Relaxed structures from a DFT study of the reaction Si-Si + HCl → Si-Cl + H-Si of one molecule with one Si-Si bond in hydrogenated amorphous silicon carbide (SiC:H) with 42% H (modelled as Si40C44H60)

They can include metastable forms, forms that only their symmetry keeps from distorting, and reference structures, such as a clean host or a free molecule. Many lattices were held, and may come from another functional. Learned potentials proposed many of the starting structures, and made any amorphous part.

A cell of the film after the reaction (44 C, 1 Cl, 61 H and 40 Si atoms), relaxed in r2SCAN+rVV10:
146
Lattice="10.943 0.0954 0.0464 0.0958 11.2304 -0.11 0.0471 -0.1086 11.5707" pbc="T T T"
H 0.672 7.472 0.018
H 4.632 2.118 0.053
Si 9.521 3.092 0.141
Si 8.287 5.69 0.136
H 2.989 1.084 0.184
C 7.767 3.914 0.176
H 7.035 7.833 0.168
H 7.849 10.931 0.166
C 6.782 6.775 0.273
H 5.556 11.045 0.269
Si 3.921 4.362 0.408
C 0.149 10.771 0.705
C 1.317 7.776 0.846
Si 1.609 9.617 0.763
Si 2.984 6.924 0.852
H 2.665 3.861 1.042
H 10.154 10.444 1.11
H 10.502 5.965 1.177
C 4.439 8.065 1.19
H 0.319 0.365 1.492
H 5.937 1.202 1.633
C 6.879 1.765 1.568
C 9.486 5.856 1.571
C 5.219 4.799 1.74
Si 6.797 3.671 1.771
Si 5.733 6.713 1.777
H 0.821 7.464 1.766
H 0.217 2.737 1.908
C 10.063 2.88 1.922
H 2.866 5.98 2
H 3.004 11.182 2.025
H 9.258 6.788 2.081
C 2.576 10.196 2.247
H 7.475 1.365 2.404
H 9.678 1.996 2.441
H 4.703 4.512 2.664
H 10.006 8.491 2.651
Si 3.874 8.972 2.7
Si 9.467 4.441 2.797
H 7.599 7.627 3.021
H 1.894 10.349 3.093
H 4.65 1.064 3.424
C 7.695 4.191 3.372
C 6.661 7.182 3.4
H 3.169 7.85 3.421
C 10.31 8.223 3.668
H 0.445 8.334 3.702
H 9.297 0.213 3.789
H 10.181 7.152 3.824
H 10.402 4.726 3.926
H 0.111 10.872 3.915
H 7.711 3.3 4.027
H 4.582 5.604 4.043
C 4.999 9.653 3.971
H 2.199 1.409 4.132
H 5.259 2.752 4.33
Si 6.971 5.635 4.39
C 10.067 11.035 4.439
Si 5.101 0.196 4.536
H 7.526 0.432 4.452
Si 6.202 8.491 4.729
Si 9.558 9.324 4.945
C 5.151 5.373 4.952
H 2.598 3.677 5.107
C 6.776 0.614 5.229
H 9.214 5.749 5.225
H 2.906 6.7 5.443
H 2.494 9.006 5.361
H 6.835 1.674 5.484
H 9.888 2.284 5.508
Si 4.92 3.62 5.477
C 7.763 9.128 5.534
Si 3.897 9.488 5.523
Si 2.504 1.381 5.593
H 0.972 5.764 5.842
C 8.275 5.936 5.765
C 3.842 0.125 5.947
Si 10.149 0.915 6.033
C 3.088 3.177 5.973
Si 4.209 6.487 6.139
H 1.32 10.797 6.067
H 0.226 4.201 6.158
C 5.04 8.147 6.305
C 1.037 0.615 6.486
C 0.783 5.022 6.626
Si 8.44 7.701 6.606
H 0.148 8.089 6.613
C 10.136 8.718 6.616
Si 7.413 10.744 6.553
C 6.209 3.647 6.836
Si 7.896 4.522 7.038
H 9.818 2.904 7.148
H 6.443 2.64 7.192
Si 2.375 4.335 7.346
C 8.93 0.335 7.443
H 0.136 5.473 7.386
Si 4.521 0.387 7.629
H 5.317 1.604 7.556
C 3.782 5.56 7.71
C 9.103 3.265 7.886
C 6.012 10.392 7.883
H 1.356 7.141 8.019
Si 5.807 8.488 8.031
Si 9.974 10.076 7.998
H 2.805 9.462 8.081
Si 5.083 4.287 8.213
Si 1.361 0.662 8.323
C 7.532 7.668 8.288
H 9.728 3.895 8.522
H 0.5 1.8 8.697
Si 7.69 5.848 8.839
C 3.202 0.875 8.942
Si 8.646 1.677 8.875
H 10.084 7.748 8.947
C 1.687 7.349 9.041
C 0.508 10.467 9.023
C 2.102 3.698 9.104
Si 3.395 6.593 9.246
Si 8.88 8.576 9.217
Si 1.863 9.191 9.239
H 1.171 3.178 9.307
Si 3.686 2.714 9.368
C 6.206 4.916 9.534
C 4.862 7.777 9.533
Si 6.479 11.037 9.544
H 2.079 4.601 9.725
H 0.974 6.874 9.718
C 6.984 1.568 9.816
H 7.721 10.223 9.783
H 9.585 4.745 9.891
H 9.889 6.437 9.924
C 9.102 5.704 10.04
Si 6.466 3.294 10.473
C 9.474 1.454 10.636
Si 5.521 6.293 10.55
Si 3.423 0.066 10.653
Si 10.942 0.342 10.771
H 1.188 1.155 10.781
C 2.715 9.635 10.804
C 5.25 10.6 10.859
C 4.69 2.892 10.979
C 3.719 5.819 10.982
Si 4.458 8.893 11.03
H 10.609 3.907 11.201
Cl 9.137 8.644 11.295
Si 7.807 1.025 11.501

A cell of the film with the gas or its products, at a minimum along the reaction's path (44 C, 1 Cl, 61 H and 40 Si atoms), relaxed in r2SCAN+rVV10:
146
Lattice="11.3069 0.6532 0.2007 0.643 11.8084 0.0345 0.1989 0.0314 11.1319" pbc="T T T"
Si 8.941 5.232 0.421
H 3.073 10.312 0.418
C 3.983 2.826 0.473
H 1.745 6.048 0.648
H 11.149 6.139 0.612
C 10.314 12.149 0.618
H 3.588 1.831 0.686
C 7.165 2.247 0.843
Si 9.088 2.118 0.867
Si 1.461 8.482 0.899
Si 5.68 5.42 1.032
H 5.382 6.884 1.034
C 10.857 9.242 1.119
Si 6.549 0.555 1.304
C 10.341 6.061 1.351
H 1.544 4.35 1.473
C 7.443 5.104 1.69
H 5.558 10.228 1.712
H 5.212 0.695 1.9
Si 3.952 4.024 1.891
C 8.242 8.213 1.985
H 10.714 5.403 2.142
Si 10.107 7.79 2.129
Si 10.069 10.91 2.071
H 2.997 1.016 2.257
C 2.191 4.501 2.341
Si 7.499 3.326 2.361
C 9.296 2.789 2.597
C 2.15 8.499 2.632
C 8.222 11.393 2.601
H 10.083 3.538 2.692
H 2.091 5.525 2.7
Si 7.584 6.61 2.773
H 2.814 7.647 2.834
H 5.031 9.036 2.846
H 2.745 9.41 2.779
C 5.632 9.944 2.772
H 1.839 3.828 3.13
Si 7.506 9.706 3.089
C 3.426 1.058 3.262
H 9.395 2.06 3.402
H 0.494 6.186 3.371
Si 4.601 2.572 3.516
H 5.34 5.85 3.555
C 6.517 2.476 3.659
H 8.693 6.351 3.74
H 5.421 7.6 3.683
C 6.007 6.691 3.793
C 10.903 10.655 3.829
H 2.578 1.253 3.942
C 11.039 7.582 3.854
Si 0.747 8.529 3.855
Si 4.84 11.259 3.9
Si 7.083 0.726 4.126
H 11.51 11.549 4.071
H 8.035 4.875 4.633
H 3.796 10.529 4.687
H 3.26 5.567 4.846
H 0.901 4.202 5.016
C 8.033 9.635 4.982
C 6.136 11.91 5.046
H 9.274 1.303 5.241
H 1.345 8.672 5.213
C 4.479 3.169 5.275
Si 6.375 3.333 5.314
Si 9.633 10.667 5.288
C 8.448 0.606 5.423
Si 6.594 6.488 5.538
C 7.44 4.831 5.56
H 1.448 2.712 5.744
Si 10.402 7.161 5.672
Si 3.224 4.417 5.802
C 1.444 3.801 5.884
Si 8.289 8.014 5.897
Si 4.864 1.5 6.129
Si 6.7 10.494 6.1
H 9.441 3.314 6.194
H 2.578 0.757 6.332
H 5.614 9.491 6.313
H 11.471 7.884 6.41
H 5.48 6.586 6.52
C 6.515 2.128 6.702
Si 8.79 4.507 6.814
C 3.368 0.932 7.075
H 3.588 5.01 7.112
C 10.148 5.79 7.125
H 10.899 9.492 7.094
C 10.175 10.309 7.074
Si 7.752 0.835 7.17
H 11.056 2.48 7.337
H 12.039 12.352 7.285
Si 0.387 4.133 7.421
H 2.062 8.003 7.386
H 4.151 11.796 7.635
H 2.987 1.673 7.786
C 8.341 8.113 7.768
C 7.394 11.138 7.758
H 5.445 4.283 7.882
Si 6.401 3.173 8.128
Si 11.002 11.64 8.082
C 11.068 3.122 8.22
H 3.552 7.633 8.217
H 7.367 7.863 8.183
Si 8.701 9.83 8.214
H 11.39 8.395 8.318
H 6.493 6.247 8.433
C 2.505 7.875 8.388
H 3.061 10.578 8.441
C 8.044 4 8.451
Si 9.616 6.977 8.623
H 0.521 2.031 8.683
C 8.968 0.985 8.754
H 2.445 4.276 8.779
C 1.469 4.776 8.865
H 4.605 2.171 9.115
Si 9.43 2.892 9.121
H 5.529 7.663 9.201
C 11.139 7.855 9.242
Cl 5.304 8.937 9.24
Si 2.288 9.585 9.211
C 5.672 1.991 9.319
Si 1.549 6.586 9.343
Si 6.464 11.945 9.288
Si 7.285 5.445 9.408
H 5.079 11.426 9.4
C 11.806 10.756 9.483
H 0.988 4.329 9.754
H 5.003 4.869 9.97
C 9.09 9.746 10.062
C 8.602 6.509 10.218
H 0.865 0.73 10.32
Si 10.82 9.337 10.309
Si 9.157 11.617 10.387
C 5.965 4.72 10.483
H 3.61 3.249 10.749
Si 0.908 11.216 10.705
Si 5.931 2.865 10.907
C 9.797 3.541 10.877
H 10.893 3.644 10.939
C 7.334 11.557 10.864
H 7.14 10.5 11.049
C 2.154 6.915 11.114
H 3.257 6.977 11.057
Si 8.197 8.3 11.12
H 6.747 8.489 11.074
C 2.337 9.999 11.095

A cell of the film after the reaction (44 C, 1 Cl, 61 H and 40 Si atoms), relaxed in r2SCAN+rVV10:
146
Lattice="11.3069 0.6532 0.2007 0.643 11.8084 0.0345 0.1989 0.0314 11.1319" pbc="T T T"
H 3.584 1.752 0.175
C 3.811 2.822 0.327
Si 9.033 5.375 0.377
H 11.24 6.283 0.528
H 5.997 7.252 0.539
H 3.103 10.531 0.497
C 10.353 12.323 0.581
H 1.767 6.211 0.718
Si 9.071 2.281 0.836
C 7.128 2.393 0.785
Si 5.993 5.799 0.784
Si 1.518 8.656 0.907
C 10.925 9.408 1.079
H 0.558 2.704 1.178
Si 6.563 0.682 1.25
C 10.447 6.202 1.282
H 1.342 1.163 1.562
C 7.531 5.256 1.646
H 5.626 10.398 1.735
H 5.201 0.773 1.8
C 1.247 2.207 1.871
Si 2.826 3.257 1.868
H 2.122 4.567 1.92
Cl 4.254 5.691 1.866
C 8.306 8.347 1.895
Si 10.109 11.071 2.024
H 10.855 5.55 2.065
Si 10.19 7.935 2.053
H 3.134 0.719 2.272
Si 7.415 3.452 2.304
C 9.195 2.931 2.587
C 2.209 8.684 2.636
C 8.245 11.532 2.556
H 9.937 3.717 2.726
Si 7.7 6.756 2.75
H 5.162 9.045 2.708
C 5.721 9.979 2.747
H 2.857 7.825 2.847
H 2.804 9.594 2.779
H 0.768 2.226 2.857
Si 7.588 9.815 3.04
C 3.438 0.854 3.312
H 0.617 6.373 3.296
H 9.33 2.175 3.36
Si 4.371 2.548 3.494
C 6.359 2.601 3.559
H 5.56 5.989 3.646
H 8.835 6.472 3.678
H 5.534 7.73 3.706
C 6.179 6.866 3.825
C 11.124 7.732 3.793
Si 0.79 8.707 3.826
C 10.947 10.83 3.777
H 2.503 1.008 3.875
Si 4.924 11.159 3.987
H 11.562 11.723 4.006
Si 7.062 0.853 4.071
H 8.038 4.944 4.56
H 3.218 5.573 4.621
H 3.984 10.35 4.821
H 0.865 4.227 4.948
C 8.127 9.75 4.942
C 6.191 11.966 5.058
H 9.287 1.47 5.174
C 4.417 3.217 5.245
Si 6.312 3.441 5.247
H 1.352 8.861 5.197
Si 9.689 10.839 5.233
C 8.461 0.774 5.357
C 7.463 4.905 5.501
Si 6.739 6.624 5.552
Si 10.521 7.283 5.628
H 1.471 2.794 5.748
Si 3.194 4.521 5.683
C 1.435 3.889 5.826
Si 8.426 8.151 5.887
Si 4.868 1.567 6.108
Si 6.81 10.585 6.108
H 9.526 3.428 6.152
H 2.609 0.741 6.33
H 11.642 7.937 6.357
H 5.764 9.552 6.385
H 5.611 6.754 6.511
C 6.506 2.245 6.659
Si 8.833 4.606 6.753
H 3.586 5.233 6.927
H 0.179 0.059 7.006
H 10.992 9.657 7.003
C 10.269 10.478 7.012
C 3.387 0.988 7.066
Si 7.795 0.983 7.121
C 10.19 5.916 7.082
H 11.138 2.623 7.342
Si 0.434 4.273 7.385
H 2.677 8.132 7.491
H 2.973 1.756 7.729
C 7.49 11.269 7.738
H 4.203 11.893 7.681
C 8.428 8.28 7.754
H 5.461 4.402 7.857
Si 11.1 11.796 8.037
Si 6.413 3.283 8.096
C 11.124 3.275 8.217
H 7.441 8.044 8.164
H 11.531 8.54 8.247
Si 8.819 9.993 8.176
C 8.079 4.099 8.39
H 6.57 6.383 8.371
H 3.247 10.716 8.518
Si 9.704 7.124 8.576
C 2.794 8.033 8.583
C 9.043 1.127 8.704
H 0.569 2.198 8.699
H 2.543 4.443 8.672
C 1.568 4.934 8.804
H 3.855 7.799 8.761
H 4.61 2.26 9.02
Si 9.473 3.024 9.082
C 11.258 8.012 9.175
C 5.665 2.103 9.297
Si 7.349 5.56 9.319
Si 2.417 9.766 9.274
Si 6.525 12.045 9.258
Si 1.659 6.739 9.354
C 11.926 10.92 9.445
H 5.195 11.391 9.376
H 1.126 4.457 9.699
H 5.038 5.112 9.949
C 9.217 9.911 10.01
C 8.673 6.637 10.162
H 0.914 0.897 10.264
Si 10.937 9.496 10.256
Si 9.235 11.772 10.34
C 5.992 4.843 10.425
H 3.528 3.345 10.595
H 6.842 8.774 10.691
Si 0.961 11.396 10.683
C 9.821 3.678 10.838
C 7.425 11.688 10.815
Si 5.845 3.011 10.898
H 10.918 3.751 10.892
Si 8.266 8.47 10.993
H 7.239 10.631 11
H 3.277 7.106 11.101
C 2.391 10.2 11.14
C 2.178 7.061 11.151

A cell of the film with the gas or its products, at a minimum along the reaction's path (44 C, 1 Cl, 61 H and 40 Si atoms), relaxed in r2SCAN+rVV10:
146
Lattice="11.3069 0.6532 0.2007 0.643 11.8084 0.0345 0.1989 0.0314 11.1319" pbc="T T T"
Si 8.972 5.233 0.278
C 3.965 2.88 0.353
H 11.172 6.137 0.493
H 3.031 10.436 0.459
C 10.312 12.17 0.473
H 3.547 1.892 0.557
Si 9.083 2.129 0.727
C 7.159 2.255 0.709
H 1.609 6.151 0.715
Si 1.447 8.562 0.835
Si 5.721 5.422 0.882
H 5.441 6.89 0.888
C 10.85 9.278 0.987
Si 6.551 0.557 1.154
C 10.355 6.071 1.22
C 7.476 5.096 1.543
H 1.568 4.556 1.62
H 5.56 10.198 1.565
H 5.2 0.684 1.722
Si 3.997 4.055 1.797
C 8.211 8.217 1.782
Si 10.059 10.93 1.915
H 10.716 5.429 2.031
Si 10.097 7.813 1.966
H 3.03 1.016 2.13
Si 7.504 3.322 2.23
C 2.317 4.635 2.41
C 8.222 11.39 2.448
C 9.3 2.787 2.46
H 10.086 3.538 2.554
Si 7.614 6.608 2.605
C 2.136 8.588 2.552
C 5.637 9.926 2.628
H 2.813 7.745 2.712
H 5.034 9.02 2.72
H 2.709 9.507 2.725
H 2.338 5.656 2.797
Si 7.513 9.698 2.929
C 3.451 1.054 3.138
H 2.004 3.978 3.227
H 0.505 6.25 3.19
H 9.408 2.051 3.258
Si 4.613 2.57 3.414
H 5.365 5.882 3.425
C 6.531 2.461 3.533
H 8.737 6.38 3.566
H 5.531 7.622 3.609
C 6.075 6.684 3.669
C 11.031 7.616 3.702
Si 0.704 8.583 3.724
C 10.888 10.7 3.656
H 2.596 1.234 3.814
Si 4.87 11.247 3.759
H 11.505 11.585 3.901
Si 7.119 0.711 3.974
H 8.125 4.765 4.481
H 3.835 10.529 4.559
C 8.078 9.606 4.827
C 6.203 11.859 4.883
H 9.317 1.285 5.094
H 1.187 8.79 5.109
Si 9.663 10.67 5.138
C 4.527 3.089 5.191
Si 6.416 3.28 5.206
H 1.439 4.889 5.204
Cl 3.353 7.512 5.236
C 8.479 0.603 5.28
H 1.191 3.138 5.271
C 7.527 4.76 5.408
Si 6.739 6.43 5.373
Si 10.463 7.153 5.544
C 1.538 4.005 5.85
H 4.374 6.94 5.821
Si 8.362 8.008 5.772
Si 4.944 1.391 5.999
Si 6.759 10.459 5.956
H 9.544 3.298 6.096
H 2.589 0.868 6.25
H 5.676 9.458 6.214
Si 3.334 3.894 6.332
H 11.568 7.842 6.258
H 5.66 6.498 6.411
C 6.562 2.083 6.595
Si 8.855 4.479 6.698
H 3.735 5.256 6.747
C 3.467 0.639 6.873
H 10.941 9.478 6.936
C 10.233 10.308 6.923
H 4.196 11.358 6.926
H 0.793 11.703 6.934
Si 7.813 0.815 7.039
C 10.178 5.799 7.016
H 11.193 2.506 7.226
Si 0.429 4.193 7.358
H 2.68 7.994 7.51
H 3.381 3.127 7.601
C 8.371 8.127 7.642
C 7.445 11.124 7.614
H 5.53 4.265 7.742
H 3.236 0.981 7.881
Si 11.079 11.633 7.939
Si 6.454 3.132 8.017
C 11.162 3.146 8.112
H 7.391 7.891 8.068
Si 8.761 9.84 8.065
H 11.537 8.419 8.177
C 8.096 3.968 8.326
H 6.572 6.229 8.253
Si 9.675 7.002 8.491
H 3.213 10.605 8.47
C 9.036 0.976 8.607
H 0.612 2.08 8.595
C 2.78 7.906 8.599
C 1.461 4.833 8.849
H 3.837 7.67 8.801
H 2.388 4.244 8.855
H 4.618 2.172 8.951
Si 9.502 2.885 8.985
C 11.227 7.898 9.097
Si 6.484 11.905 9.145
C 5.67 1.961 9.201
Si 7.329 5.44 9.249
Si 2.391 9.647 9.228
H 5.142 11.277 9.241
Si 1.618 6.631 9.344
C 11.892 10.783 9.364
H 0.889 4.445 9.713
H 5.04 4.901 9.816
C 9.144 9.761 9.904
C 8.651 6.511 10.067
H 0.864 0.788 10.218
Si 10.873 9.37 10.167
Si 9.192 11.629 10.236
C 5.997 4.722 10.331
H 3.604 3.325 10.633
H 6.737 8.514 10.629
Si 0.914 11.271 10.596
C 9.831 3.54 10.745
C 7.376 11.554 10.716
Si 5.918 2.871 10.775
H 10.926 3.622 10.847
Si 8.191 8.306 10.897
H 7.198 10.498 10.915
C 2.117 6.95 11.141
C 2.334 10.099 11.08
H 3.222 6.931 11.15

A cell of the film after the reaction (44 C, 1 Cl, 61 H and 40 Si atoms), relaxed in r2SCAN+rVV10:
146
Lattice="11.3069 0.6532 0.2007 0.643 11.8084 0.0345 0.1989 0.0314 11.1319" pbc="T T T"
H 3.506 1.965 0.281
C 3.888 3.001 0.347
Si 9.096 5.34 0.355
H 3.111 10.506 0.465
H 11.338 6.234 0.632
C 10.362 12.274 0.552
H 1.742 6.208 0.67
Si 9.112 2.237 0.802
C 7.169 2.368 0.775
Si 5.951 5.555 0.948
Si 1.528 8.64 0.886
H 5.55 6.988 0.988
C 10.929 9.378 1.059
Si 6.588 0.659 1.226
H 0.827 3.462 1.284
C 10.473 6.179 1.298
C 7.642 5.203 1.629
H 1.324 1.82 1.697
H 5.659 10.367 1.674
H 5.228 0.773 1.78
H 5.067 4.827 1.876
C 8.304 8.304 1.872
C 1.402 2.867 2.001
Si 3.167 3.503 1.987
Si 10.189 7.913 2.042
Si 10.124 11.032 2.001
H 10.781 5.549 2.14
H 3.131 0.778 2.208
Si 7.508 3.409 2.308
C 8.268 11.492 2.527
C 9.283 2.853 2.559
C 2.213 8.737 2.615
H 10.039 3.626 2.692
Cl 2.809 5.452 2.713
Si 7.699 6.71 2.72
H 5.161 9.033 2.653
H 2.687 9.72 2.74
C 5.733 9.96 2.692
H 2.968 7.977 2.83
H 0.933 2.985 2.983
Si 7.596 9.778 3.007
C 3.456 0.869 3.249
H 9.419 2.081 3.317
H 0.578 6.349 3.285
Si 4.508 2.485 3.508
H 5.433 5.954 3.493
C 6.459 2.552 3.571
H 5.537 7.695 3.627
H 8.793 6.493 3.714
C 6.113 6.78 3.732
H 2.542 1.051 3.839
C 11.104 7.723 3.783
Si 0.797 8.676 3.811
C 10.957 10.796 3.76
Si 4.938 11.152 3.917
Si 7.123 0.801 4.049
H 11.564 11.692 3.996
H 8.042 4.898 4.562
H 3.995 10.352 4.755
C 8.136 9.7 4.908
C 6.236 11.914 4.992
H 1.278 4.683 5.055
H 9.328 1.405 5.165
C 4.48 3.103 5.246
H 1.361 8.817 5.184
Si 9.703 10.78 5.217
Si 6.36 3.372 5.261
C 8.495 0.717 5.35
H 1.205 2.966 5.457
C 7.456 4.871 5.498
Si 6.679 6.567 5.481
Si 10.492 7.254 5.607
Si 8.384 8.091 5.847
C 1.48 3.954 5.851
Si 4.945 1.457 6.092
H 9.517 3.408 6.133
Si 6.826 10.537 6.064
H 2.625 0.837 6.277
Si 3.292 4.054 6.261
H 3.628 5.502 6.329
H 11.598 7.923 6.344
H 5.764 9.519 6.337
H 5.575 6.721 6.46
C 6.553 2.184 6.67
Si 8.83 4.582 6.751
C 3.469 0.742 6.976
H 10.985 9.598 6.994
C 10.269 10.422 6.999
H 0.824 11.813 7.009
Si 7.831 0.928 7.114
C 10.177 5.89 7.063
H 4.245 11.482 7.186
H 11.169 2.591 7.285
Si 0.417 4.263 7.377
H 2.684 8.115 7.452
H 3.451 3.523 7.638
C 8.408 8.234 7.719
C 7.49 11.23 7.71
H 5.543 4.39 7.828
H 3.164 1.209 7.914
Si 11.107 11.745 8.013
Si 6.455 3.243 8.095
H 7.428 7.999 8.148
C 11.157 3.233 8.169
H 11.538 8.558 8.229
Si 8.807 9.942 8.152
H 6.621 6.337 8.345
C 8.112 4.06 8.399
Si 9.711 7.103 8.549
C 2.805 8.013 8.542
H 3.23 10.718 8.506
H 0.617 2.165 8.639
C 9.062 1.079 8.686
H 3.865 7.778 8.722
H 2.34 4.301 8.925
C 1.449 4.935 8.859
H 4.62 2.271 9.02
Si 9.517 2.982 9.059
C 11.261 8.01 9.141
Si 2.421 9.741 9.247
Si 6.518 12.02 9.233
C 5.67 2.082 9.296
Si 7.383 5.537 9.327
Si 1.659 6.74 9.329
H 5.178 11.385 9.333
C 11.926 10.886 9.428
H 0.821 4.616 9.713
H 5.082 5.103 9.964
C 9.194 9.859 9.993
C 8.719 6.601 10.145
Si 10.925 9.467 10.24
H 0.921 0.878 10.282
Si 9.235 11.726 10.316
C 6.044 4.844 10.428
H 3.594 3.542 10.636
H 6.804 8.601 10.735
Si 0.968 11.362 10.661
C 9.885 3.632 10.815
C 7.42 11.657 10.792
Si 5.903 3.009 10.874
H 10.985 3.669 10.886
Si 8.261 8.399 10.987
H 7.237 10.6 10.982
C 2.197 7.053 11.123
H 3.302 7.062 11.104
C 2.399 10.174 11.109
